Relaxed structures from a DFT study of the etch step *ReCl3 + *Cl → ReCl4(g) (the Re is an adatom, and takes Cl from the terrace) on Re(0001) with 3.8 Cl per nm² on its terrace

They can include metastable forms and reference structures, such as a clean host or a free molecule. Learned potentials proposed many of the starting structures, and made any amorphous part.

A slab (Cl7Re65), relaxed in r2SCAN+rVV10 with the first 32 atoms held:
72
Lattice="11.006 0 0 -5.503 9.5315 0 0 0 22.5" pbc="T T F"
Re 0 1.589 6
Re 2.752 1.589 6
Re 5.503 1.589 6
Re 8.255 1.589 6
Re -1.376 3.971 6
Re 1.376 3.971 6
Re 4.127 3.971 6
Re 6.879 3.971 6
Re -2.752 6.354 6
Re 0 6.354 6
Re 2.752 6.354 6
Re 5.503 6.354 6
Re -4.127 8.737 6
Re -1.376 8.737 6
Re 1.376 8.737 6
Re 4.127 8.737 6
Re 1.376 0.794 8.226
Re 4.127 0.794 8.226
Re 6.879 0.794 8.226
Re 9.63 0.794 8.226
Re 0 3.177 8.226
Re 2.752 3.177 8.226
Re 5.503 3.177 8.226
Re 8.255 3.177 8.226
Re -1.376 5.56 8.226
Re 1.376 5.56 8.226
Re 4.127 5.56 8.226
Re 6.879 5.56 8.226
Re -2.752 7.943 8.226
Re 0 7.943 8.226
Re 2.752 7.943 8.226
Re 5.503 7.943 8.226
Re -0.002 1.589 10.515
Re 2.755 1.581 10.486
Re 5.497 1.589 10.534
Re 8.251 1.586 10.541
Re -1.377 3.965 10.526
Re 1.378 3.965 10.462
Re 4.125 3.982 10.496
Re 6.875 3.975 10.505
Re -2.762 6.367 10.546
Re 0.006 6.371 10.496
Re 5.485 6.354 10.512
Re -1.378 8.726 10.549
Re 1.36 8.728 10.513
Re 4.136 8.73 10.457
Re 2.744 6.353 10.59
Re -4.123 8.73 10.559
Re 2.705 3.174 12.542
Re 1.397 0.837 12.59
Re 4.108 0.784 12.607
Re 6.867 0.769 12.62
Re 9.622 0.837 12.612
Re -0.024 3.138 12.646
Re 5.499 3.212 12.605
Re 8.273 3.169 12.626
Re 4.143 5.546 12.644
Re 6.847 5.51 12.597
Re -1.364 5.562 12.561
Re 5.444 7.979 12.601
Re 1.298 5.46 12.721
Re 0.004 7.933 12.664
Re 2.802 8.043 12.714
Re -2.713 7.961 12.75
Cl 5.451 1.641 14.542
Cl -2.718 6.153 14.545
Cl 9.611 2.388 14.623
Re 2.157 6.699 14.638
Cl -4.246 8.902 14.554
Cl 4.152 5.522 15.085
Cl 0.121 7.851 15.102
Cl 2.192 6.786 17.007

A slab (Cl7Re65), relaxed in r2SCAN+rVV10 with the first 32 atoms held:
72
Lattice="11.006 0 0 -5.503 9.5315 0 0 0 22.5" pbc="T T F"
Re 0 1.589 6
Re 2.752 1.589 6
Re 5.503 1.589 6
Re 8.255 1.589 6
Re -1.376 3.971 6
Re 1.376 3.971 6
Re 4.127 3.971 6
Re 6.879 3.971 6
Re -2.752 6.354 6
Re 0 6.354 6
Re 2.752 6.354 6
Re 5.503 6.354 6
Re -4.127 8.737 6
Re -1.376 8.737 6
Re 1.376 8.737 6
Re 4.127 8.737 6
Re 1.376 0.794 8.226
Re 4.127 0.794 8.226
Re 6.879 0.794 8.226
Re 9.63 0.794 8.226
Re 0 3.177 8.226
Re 2.752 3.177 8.226
Re 5.503 3.177 8.226
Re 8.255 3.177 8.226
Re -1.376 5.56 8.226
Re 1.376 5.56 8.226
Re 4.127 5.56 8.226
Re 6.879 5.56 8.226
Re -2.752 7.943 8.226
Re 0 7.943 8.226
Re 2.752 7.943 8.226
Re 5.503 7.943 8.226
Re 2.763 1.583 10.443
Re -0.009 1.58 10.545
Re 5.501 1.594 10.529
Re -1.376 3.972 10.503
Re 1.382 3.98 10.504
Re 6.86 3.963 10.495
Re 0.008 6.341 10.509
Re 2.74 6.347 10.508
Re -2.749 6.351 10.539
Re 5.515 6.355 10.468
Re -4.117 8.727 10.488
Re -1.375 8.734 10.537
Re 1.366 8.738 10.511
Re 4.135 8.744 10.545
Re 8.266 1.581 10.551
Re 4.118 3.967 10.604
Re 1.399 0.752 12.564
Re 4.125 0.766 12.631
Re 6.816 0.779 12.606
Re -0.025 3.171 12.574
Re 8.258 3.161 12.576
Re -1.349 5.573 12.599
Re 6.859 5.561 12.599
Re 2.758 7.944 12.567
Re -2.781 7.966 12.632
Re 0.026 7.96 12.609
Re 5.498 7.96 12.606
Re 2.674 3.052 12.724
Re 5.538 3.219 12.661
Re 1.371 5.582 12.665
Re 4.191 5.636 12.687
Re 9.636 0.858 12.81
Re 3.38 4.303 14.62
Cl -2.759 6.343 14.561
Cl 4.148 8.618 14.608
Cl -0.024 9.492 14.625
Cl -1.431 2.536 14.654
Cl 5.496 3.346 15.106
Cl 1.441 5.616 15.106
Cl 3.057 3.722 16.88

A slab (Cl7Re65), relaxed in r2SCAN+rVV10 with the first 32 atoms held:
72
Lattice="11.006 0 0 -5.503 9.5315 0 0 0 22.5" pbc="T T F"
Re 0 1.589 6
Re 2.752 1.589 6
Re 5.503 1.589 6
Re 8.255 1.589 6
Re -1.376 3.971 6
Re 1.376 3.971 6
Re 4.127 3.971 6
Re 6.879 3.971 6
Re -2.752 6.354 6
Re 0 6.354 6
Re 2.752 6.354 6
Re 5.503 6.354 6
Re -4.127 8.737 6
Re -1.376 8.737 6
Re 1.376 8.737 6
Re 4.127 8.737 6
Re 1.376 0.794 8.226
Re 4.127 0.794 8.226
Re 6.879 0.794 8.226
Re 9.63 0.794 8.226
Re 0 3.177 8.226
Re 2.752 3.177 8.226
Re 5.503 3.177 8.226
Re 8.255 3.177 8.226
Re -1.376 5.56 8.226
Re 1.376 5.56 8.226
Re 4.127 5.56 8.226
Re 6.879 5.56 8.226
Re -2.752 7.943 8.226
Re 0 7.943 8.226
Re 2.752 7.943 8.226
Re 5.503 7.943 8.226
Re -0.006 6.349 10.428
Re 0 1.606 10.51
Re 2.741 1.585 10.464
Re 5.506 1.586 10.537
Re 8.262 1.588 10.502
Re -1.366 3.974 10.533
Re 4.123 3.993 10.503
Re 6.89 3.976 10.512
Re -2.756 6.35 10.507
Re 2.764 6.348 10.506
Re 5.49 6.362 10.534
Re -4.142 8.737 10.549
Re -1.373 8.738 10.514
Re 1.374 8.744 10.524
Re 4.141 8.739 10.547
Re 1.378 3.978 10.588
Re 1.429 0.824 12.606
Re 4.167 0.776 12.626
Re 6.863 0.803 12.64
Re 9.599 0.846 12.602
Re 5.501 3.194 12.56
Re 8.246 3.199 12.628
Re 6.893 5.543 12.597
Re -1.399 5.577 12.616
Re -2.736 7.936 12.563
Re 2.742 7.928 12.563
Re -0.017 7.978 12.626
Re 0.02 3.138 12.654
Re 2.806 3.079 12.691
Re 4.148 5.54 12.66
Re 1.3 5.682 12.713
Re 5.502 7.903 12.749
Cl 5.5 0.011 14.62
Re 2.002 4.409 14.616
Cl -2.772 4.802 14.611
Cl -3.928 8.751 14.565
Cl 3.921 8.781 14.556
Cl 0.106 3.097 15.108
Cl 4.158 5.337 15.096
Cl 1.709 5.008 16.877

A slab (Cl7Re65), relaxed in r2SCAN+rVV10 with the first 32 atoms held:
72
Lattice="11.006 0 0 -5.503 9.5315 0 0 0 25" pbc="T T F"
Re 0 1.589 6
Re 2.752 1.589 6
Re 5.503 1.589 6
Re 8.255 1.589 6
Re -1.376 3.971 6
Re 1.376 3.971 6
Re 4.127 3.971 6
Re 6.879 3.971 6
Re -2.752 6.354 6
Re 0 6.354 6
Re 2.752 6.354 6
Re 5.503 6.354 6
Re -4.127 8.737 6
Re -1.376 8.737 6
Re 1.376 8.737 6
Re 4.127 8.737 6
Re 1.376 0.794 8.226
Re 4.127 0.794 8.226
Re 6.879 0.794 8.226
Re 9.63 0.794 8.226
Re 0 3.177 8.226
Re 2.752 3.177 8.226
Re 5.503 3.177 8.226
Re 8.255 3.177 8.226
Re -1.376 5.56 8.226
Re 1.376 5.56 8.226
Re 4.127 5.56 8.226
Re 6.879 5.56 8.226
Re -2.752 7.943 8.226
Re 0 7.943 8.226
Re 2.752 7.943 8.226
Re 5.503 7.943 8.226
Re -0.002 1.587 10.515
Re 2.755 1.58 10.485
Re 5.498 1.589 10.535
Re 8.251 1.585 10.542
Re -1.378 3.964 10.525
Re 1.378 3.963 10.459
Re 4.124 3.98 10.496
Re 6.874 3.975 10.505
Re -2.762 6.368 10.545
Re 0.005 6.37 10.495
Re 5.485 6.352 10.512
Re -1.378 8.727 10.55
Re 1.359 8.727 10.512
Re 4.135 8.73 10.461
Re 2.745 6.354 10.59
Re -4.123 8.729 10.559
Re 2.706 3.172 12.541
Re 1.397 0.836 12.588
Re 4.109 0.785 12.606
Re 6.868 0.769 12.62
Re 9.622 0.835 12.615
Re -0.024 3.136 12.643
Re 5.499 3.214 12.607
Re 8.273 3.17 12.625
Re 6.85 5.511 12.597
Re -1.366 5.563 12.559
Re 4.146 5.551 12.646
Re 5.443 7.979 12.602
Re 1.295 5.453 12.722
Re 0.007 7.936 12.663
Re 2.801 8.039 12.709
Re -2.711 7.961 12.755
Cl 5.451 1.647 14.542
Cl -2.711 6.156 14.547
Cl 9.609 2.389 14.622
Re 2.127 6.648 14.635
Cl -4.243 8.902 14.555
Cl 4.172 5.561 15.09
Cl 0.142 7.883 15.104
Cl 1.925 6.323 16.972

A slab (Cl7Re65, net moment 1 μB), relaxed in r2SCAN+rVV10 with the first 32 atoms held:
72
Lattice="11.006 0 0 -5.503 9.5315 0 0 0 25" pbc="T T F"
Re 0 1.589 6
Re 2.752 1.589 6
Re 5.503 1.589 6
Re 8.255 1.589 6
Re -1.376 3.971 6
Re 1.376 3.971 6
Re 4.127 3.971 6
Re 6.879 3.971 6
Re -2.752 6.354 6
Re 0 6.354 6
Re 2.752 6.354 6
Re 5.503 6.354 6
Re -4.127 8.737 6
Re -1.376 8.737 6
Re 1.376 8.737 6
Re 4.127 8.737 6
Re 1.376 0.794 8.226
Re 4.127 0.794 8.226
Re 6.879 0.794 8.226
Re 9.63 0.794 8.226
Re 0 3.177 8.226
Re 2.752 3.177 8.226
Re 5.503 3.177 8.226
Re 8.255 3.177 8.226
Re -1.376 5.56 8.226
Re 1.376 5.56 8.226
Re 4.127 5.56 8.226
Re 6.879 5.56 8.226
Re -2.752 7.943 8.226
Re 0 7.943 8.226
Re 2.752 7.943 8.226
Re 5.503 7.943 8.226
Re 4.142 8.736 10.45
Re 0 1.588 10.522
Re 2.757 1.585 10.502
Re 5.497 1.598 10.545
Re 8.252 1.596 10.542
Re -1.386 3.965 10.525
Re 1.373 3.985 10.498
Re 4.129 3.98 10.515
Re 6.873 3.976 10.517
Re -2.754 6.36 10.5
Re 0.012 6.37 10.522
Re 5.481 6.354 10.523
Re -4.121 8.738 10.543
Re -1.369 8.732 10.539
Re 1.358 8.733 10.524
Re 2.749 6.349 10.581
Re 1.412 0.823 12.631
Re 4.129 0.794 12.619
Re 6.889 0.772 12.618
Re 9.604 0.809 12.613
Re -0.014 3.131 12.589
Re 2.727 3.165 12.556
Re 5.51 3.214 12.633
Re 6.887 5.539 12.571
Re -1.41 5.59 12.56
Re -2.729 7.919 12.628
Re 2.786 8.008 12.649
Re 5.473 7.964 12.596
Re 8.286 3.196 12.664
Re 1.313 5.474 12.666
Re 4.171 5.543 12.694
Re -0.01 7.929 12.697
Cl 5.489 1.641 14.562
Cl 9.609 2.371 14.617
Cl -4.124 8.727 14.554
Re 2.267 7.058 14.83
Cl 1.185 4.958 15.062
Cl 4.256 5.826 15.199
Cl 0.076 7.917 15.209
Cl 3.088 8.753 16.108

A slab (Cl3Re64), relaxed in r2SCAN+rVV10 with the first 32 atoms held:
67
Lattice="11.006 0 0 -5.503 9.5315 0 0 0 25" pbc="T T F"
Re 0 1.589 6
Re 2.752 1.589 6
Re 5.503 1.589 6
Re 8.255 1.589 6
Re -1.376 3.971 6
Re 1.376 3.971 6
Re 4.127 3.971 6
Re 6.879 3.971 6
Re -2.752 6.354 6
Re 0 6.354 6
Re 2.752 6.354 6
Re 5.503 6.354 6
Re -4.127 8.737 6
Re -1.376 8.737 6
Re 1.376 8.737 6
Re 4.127 8.737 6
Re 1.376 0.794 8.226
Re 4.127 0.794 8.226
Re 6.879 0.794 8.226
Re 9.63 0.794 8.226
Re 0 3.177 8.226
Re 2.752 3.177 8.226
Re 5.503 3.177 8.226
Re 8.255 3.177 8.226
Re -1.376 5.56 8.226
Re 1.376 5.56 8.226
Re 4.127 5.56 8.226
Re 6.879 5.56 8.226
Re -2.752 7.943 8.226
Re 0 7.943 8.226
Re 2.752 7.943 8.226
Re 5.503 7.943 8.226
Re 0 1.593 10.544
Re 2.749 1.585 10.506
Re 8.254 1.592 10.548
Re -1.375 3.966 10.545
Re 1.374 3.979 10.513
Re 4.129 3.968 10.513
Re 6.873 3.97 10.516
Re -2.752 6.357 10.509
Re 0.004 6.355 10.513
Re 2.746 6.353 10.507
Re 5.501 6.357 10.514
Re -1.382 8.737 10.521
Re 1.374 8.744 10.508
Re 4.133 8.734 10.51
Re 5.499 1.592 10.562
Re -4.131 8.728 10.56
Re 6.894 0.745 12.64
Re 1.407 0.826 12.613
Re 4.11 0.791 12.623
Re 9.606 0.812 12.63
Re 2.716 3.187 12.581
Re 6.883 5.525 12.582
Re -1.384 5.597 12.59
Re 1.38 5.565 12.617
Re 4.128 5.558 12.586
Re -2.705 7.915 12.643
Re -0.001 7.921 12.587
Re 2.75 7.957 12.579
Re 0.001 3.163 12.666
Re 5.501 3.231 12.663
Re 8.29 3.196 12.652
Re 5.451 7.92 12.654
Cl -4.121 8.726 14.537
Cl 5.485 1.583 14.556
Cl 9.629 2.381 14.64

A slab (Cl3Re64), relaxed in r2SCAN+rVV10 with the first 32 atoms held:
67
Lattice="11.006 0 0 -5.503 9.5315 0 0 0 25" pbc="T T F"
Re 0 1.589 6
Re 2.752 1.589 6
Re 5.503 1.589 6
Re 8.255 1.589 6
Re -1.376 3.971 6
Re 1.376 3.971 6
Re 4.127 3.971 6
Re 6.879 3.971 6
Re -2.752 6.354 6
Re 0 6.354 6
Re 2.752 6.354 6
Re 5.503 6.354 6
Re -4.127 8.737 6
Re -1.376 8.737 6
Re 1.376 8.737 6
Re 4.127 8.737 6
Re 1.376 0.794 8.226
Re 4.127 0.794 8.226
Re 6.879 0.794 8.226
Re 9.63 0.794 8.226
Re 0 3.177 8.226
Re 2.752 3.177 8.226
Re 5.503 3.177 8.226
Re 8.255 3.177 8.226
Re -1.376 5.56 8.226
Re 1.376 5.56 8.226
Re 4.127 5.56 8.226
Re 6.879 5.56 8.226
Re -2.752 7.943 8.226
Re 0 7.943 8.226
Re 2.752 7.943 8.226
Re 5.503 7.943 8.226
Re 0.003 1.583 10.513
Re 2.75 1.59 10.517
Re 5.503 1.586 10.517
Re -1.381 3.968 10.512
Re 1.375 3.975 10.521
Re 4.129 3.973 10.517
Re 6.882 3.97 10.521
Re -2.752 6.361 10.512
Re 0.006 6.351 10.512
Re 5.497 6.354 10.513
Re -1.379 8.735 10.521
Re 1.378 8.743 10.513
Re 4.127 8.737 10.509
Re 8.252 1.595 10.565
Re 2.747 6.349 10.565
Re -4.121 8.736 10.565
Re 4.157 0.813 12.597
Re 9.642 0.783 12.615
Re 2.752 3.142 12.597
Re 0.024 3.186 12.583
Re 5.472 3.194 12.597
Re 6.874 5.535 12.583
Re -1.376 5.56 12.576
Re 5.487 7.939 12.615
Re -0.02 7.96 12.582
Re 2.756 7.959 12.615
Re 1.366 0.849 12.653
Re 6.836 0.759 12.653
Re 8.264 3.242 12.669
Re 1.315 5.536 12.669
Re 4.179 5.541 12.653
Re -2.7 7.902 12.669
Cl 8.262 1.592 14.548
Cl 2.745 6.359 14.548
Cl -4.128 8.729 14.548

A slab (Cl3Re64), relaxed in r2SCAN+rVV10 with the first 32 atoms held:
67
Lattice="11.006 0 0 -5.503 9.5315 0 0 0 25" pbc="T T F"
Re 0 1.589 6
Re 2.752 1.589 6
Re 5.503 1.589 6
Re 8.255 1.589 6
Re -1.376 3.971 6
Re 1.376 3.971 6
Re 4.127 3.971 6
Re 6.879 3.971 6
Re -2.752 6.354 6
Re 0 6.354 6
Re 2.752 6.354 6
Re 5.503 6.354 6
Re -4.127 8.737 6
Re -1.376 8.737 6
Re 1.376 8.737 6
Re 4.127 8.737 6
Re 1.376 0.794 8.226
Re 4.127 0.794 8.226
Re 6.879 0.794 8.226
Re 9.63 0.794 8.226
Re 0 3.177 8.226
Re 2.752 3.177 8.226
Re 5.503 3.177 8.226
Re 8.255 3.177 8.226
Re -1.376 5.56 8.226
Re 1.376 5.56 8.226
Re 4.127 5.56 8.226
Re 6.879 5.56 8.226
Re -2.752 7.943 8.226
Re 0 7.943 8.226
Re 2.752 7.943 8.226
Re 5.503 7.943 8.226
Re 2.75 1.588 10.517
Re 8.256 1.588 10.517
Re -1.375 3.975 10.518
Re 1.375 3.975 10.518
Re 4.131 3.971 10.517
Re 6.875 3.971 10.517
Re -2.748 6.353 10.51
Re 2.748 6.353 10.51
Re 5.503 6.362 10.511
Re -4.13 8.74 10.523
Re -1.372 8.743 10.516
Re 1.372 8.743 10.516
Re 4.13 8.74 10.523
Re 0 1.591 10.563
Re 5.503 1.599 10.562
Re 0 6.359 10.565
Re 4.072 0.762 12.632
Re 6.935 0.762 12.632
Re 0 3.183 12.625
Re 2.75 3.204 12.585
Re 8.256 3.204 12.585
Re -1.428 5.535 12.649
Re 1.428 5.536 12.65
Re 4.116 5.562 12.59
Re 6.89 5.562 12.59
Re -2.772 7.949 12.581
Re 2.772 7.949 12.581
Re 5.503 7.902 12.612
Re 0 7.963 12.626
Re 1.438 0.767 12.658
Re 9.568 0.767 12.658
Re 5.503 3.23 12.66
Cl 0 1.568 14.543
Cl 5.503 1.566 14.52
Cl 0 6.356 14.545

A slab (Cl7Re65), relaxed in r2SCAN+rVV10 with the first 32 atoms held:
72
Lattice="11.006 0 0 -5.503 9.5315 0 0 0 25" pbc="T T F"
Re 0 1.589 6
Re 2.752 1.589 6
Re 5.503 1.589 6
Re 8.255 1.589 6
Re -1.376 3.971 6
Re 1.376 3.971 6
Re 4.127 3.971 6
Re 6.879 3.971 6
Re -2.752 6.354 6
Re 0 6.354 6
Re 2.752 6.354 6
Re 5.503 6.354 6
Re -4.127 8.737 6
Re -1.376 8.737 6
Re 1.376 8.737 6
Re 4.127 8.737 6
Re 1.376 0.794 8.226
Re 4.127 0.794 8.226
Re 6.879 0.794 8.226
Re 9.63 0.794 8.226
Re 0 3.177 8.226
Re 2.752 3.177 8.226
Re 5.503 3.177 8.226
Re 8.255 3.177 8.226
Re -1.376 5.56 8.226
Re 1.376 5.56 8.226
Re 4.127 5.56 8.226
Re 6.879 5.56 8.226
Re -2.752 7.943 8.226
Re 0 7.943 8.226
Re 2.752 7.943 8.226
Re 5.503 7.943 8.226
Re -0.001 1.595 10.513
Re 2.764 1.598 10.48
Re 5.495 1.604 10.505
Re 8.255 1.588 10.546
Re -1.376 3.973 10.546
Re 1.38 3.989 10.548
Re 6.87 3.966 10.502
Re 2.737 6.338 10.52
Re -2.745 6.357 10.514
Re 0.005 6.35 10.522
Re 5.506 6.355 10.466
Re -4.129 8.746 10.504
Re -1.381 8.732 10.54
Re 1.376 8.737 10.519
Re 4.125 8.749 10.525
Re 4.134 3.974 10.56
Re 6.875 5.582 12.545
Re 1.34 0.794 12.561
Re 4.138 0.8 12.582
Re 6.893 0.793 12.606
Re -0.016 3.158 12.63
Re 8.214 3.194 12.616
Re -1.378 5.566 12.622
Re 0 7.914 12.603
Re 5.539 7.943 12.561
Re 2.725 7.988 12.591
Re 9.623 0.76 12.663
Re 2.668 3.097 12.712
Re 5.534 3.154 12.666
Re 1.38 5.598 12.686
Re 4.154 5.665 12.684
Re -2.78 7.927 12.651
Cl 8.231 0.037 14.634
Cl -1.443 3.979 14.581
Cl -1.38 8.733 14.572
Re 3.475 4.39 14.703
Cl 2.159 2.412 15.12
Cl 4.839 6.381 15.05
Cl 5.415 3.169 15.225
Cl 1.552 5.643 15.254

A slab (Cl7Re65), relaxed in r2SCAN+rVV10 with the first 32 atoms held:
72
Lattice="11.006 0 0 -5.503 9.5315 0 0 0 25" pbc="T T F"
Re 0 1.589 6
Re 2.752 1.589 6
Re 5.503 1.589 6
Re 8.255 1.589 6
Re -1.376 3.971 6
Re 1.376 3.971 6
Re 4.127 3.971 6
Re 6.879 3.971 6
Re -2.752 6.354 6
Re 0 6.354 6
Re 2.752 6.354 6
Re 5.503 6.354 6
Re -4.127 8.737 6
Re -1.376 8.737 6
Re 1.376 8.737 6
Re 4.127 8.737 6
Re 1.376 0.794 8.226
Re 4.127 0.794 8.226
Re 6.879 0.794 8.226
Re 9.63 0.794 8.226
Re 0 3.177 8.226
Re 2.752 3.177 8.226
Re 5.503 3.177 8.226
Re 8.255 3.177 8.226
Re -1.376 5.56 8.226
Re 1.376 5.56 8.226
Re 4.127 5.56 8.226
Re 6.879 5.56 8.226
Re -2.752 7.943 8.226
Re 0 7.943 8.226
Re 2.752 7.943 8.226
Re 5.503 7.943 8.226
Re -0.01 1.584 10.525
Re 2.753 1.583 10.465
Re 5.503 1.599 10.502
Re 8.255 1.589 10.547
Re -1.376 3.972 10.519
Re 1.382 3.993 10.518
Re 6.862 3.97 10.505
Re 2.739 6.342 10.549
Re 5.5 6.338 10.48
Re -2.75 6.362 10.539
Re 0.006 6.352 10.522
Re -4.135 8.734 10.504
Re -1.374 8.73 10.514
Re 1.374 8.737 10.547
Re 4.121 8.735 10.513
Re 4.129 3.965 10.56
Re 4.106 0.786 12.545
Re 1.395 0.765 12.563
Re 6.843 0.82 12.616
Re -0.052 3.178 12.591
Re 8.263 3.164 12.606
Re 6.88 5.548 12.583
Re -1.351 5.575 12.603
Re -0.006 7.941 12.622
Re 2.761 7.965 12.632
Re 5.486 7.976 12.559
Re 9.656 0.818 12.662
Re 2.675 3.103 12.679
Re 5.539 3.161 12.666
Re 1.344 5.537 12.685
Re 4.155 5.673 12.715
Re -2.752 7.974 12.65
Cl 9.585 2.384 14.634
Cl -2.749 6.361 14.574
Cl 1.336 8.791 14.581
Re 3.434 4.317 14.703
Cl 2.4 2.129 15.042
Cl 4.485 6.446 15.123
Cl 5.465 3.251 15.224
Cl 1.388 5.354 15.255

A slab (Cl7Re65), relaxed in r2SCAN+rVV10 with the first 32 atoms held:
72
Lattice="11.006 0 0 -5.503 9.5315 0 0 0 25" pbc="T T F"
Re 0 1.589 6
Re 2.752 1.589 6
Re 5.503 1.589 6
Re 8.255 1.589 6
Re -1.376 3.971 6
Re 1.376 3.971 6
Re 4.127 3.971 6
Re 6.879 3.971 6
Re -2.752 6.354 6
Re 0 6.354 6
Re 2.752 6.354 6
Re 5.503 6.354 6
Re -4.127 8.737 6
Re -1.376 8.737 6
Re 1.376 8.737 6
Re 4.127 8.737 6
Re 1.376 0.794 8.226
Re 4.127 0.794 8.226
Re 6.879 0.794 8.226
Re 9.63 0.794 8.226
Re 0 3.177 8.226
Re 2.752 3.177 8.226
Re 5.503 3.177 8.226
Re 8.255 3.177 8.226
Re -1.376 5.56 8.226
Re 1.376 5.56 8.226
Re 4.127 5.56 8.226
Re 6.879 5.56 8.226
Re -2.752 7.943 8.226
Re 0 7.943 8.226
Re 2.752 7.943 8.226
Re 5.503 7.943 8.226
Re -0.001 1.585 10.504
Re 2.762 1.589 10.472
Re 5.502 1.602 10.498
Re -1.387 3.967 10.544
Re 1.378 3.993 10.533
Re 0.012 6.348 10.508
Re 5.496 6.339 10.469
Re -2.75 6.356 10.516
Re -4.128 8.74 10.507
Re -1.376 8.728 10.537
Re 1.371 8.741 10.5
Re 4.129 8.746 10.496
Re 8.256 1.587 10.561
Re 4.133 3.977 10.552
Re 6.88 3.957 10.558
Re 2.744 6.34 10.561
Re 5.523 7.963 12.548
Re 1.362 0.807 12.57
Re 4.141 0.813 12.575
Re 6.864 0.802 12.594
Re 9.667 0.762 12.637
Re 0.004 3.168 12.562
Re -1.388 5.544 12.592
Re 6.898 5.563 12.577
Re 0.02 7.943 12.614
Re -2.781 7.953 12.638
Re 2.729 7.959 12.556
Re 2.688 3.12 12.677
Re 5.457 3.15 12.657
Re 1.32 5.591 12.711
Re 4.182 5.667 12.742
Re 8.242 3.243 12.757
Cl 8.247 1.433 14.574
Cl -1.371 8.757 14.561
Re 3.263 4.412 14.719
Cl -2.746 4.911 14.655
Cl 1.877 2.399 15.006
Cl 4.457 6.463 15.133
Cl 1.302 5.601 15.237
Cl 5.205 3.189 15.26
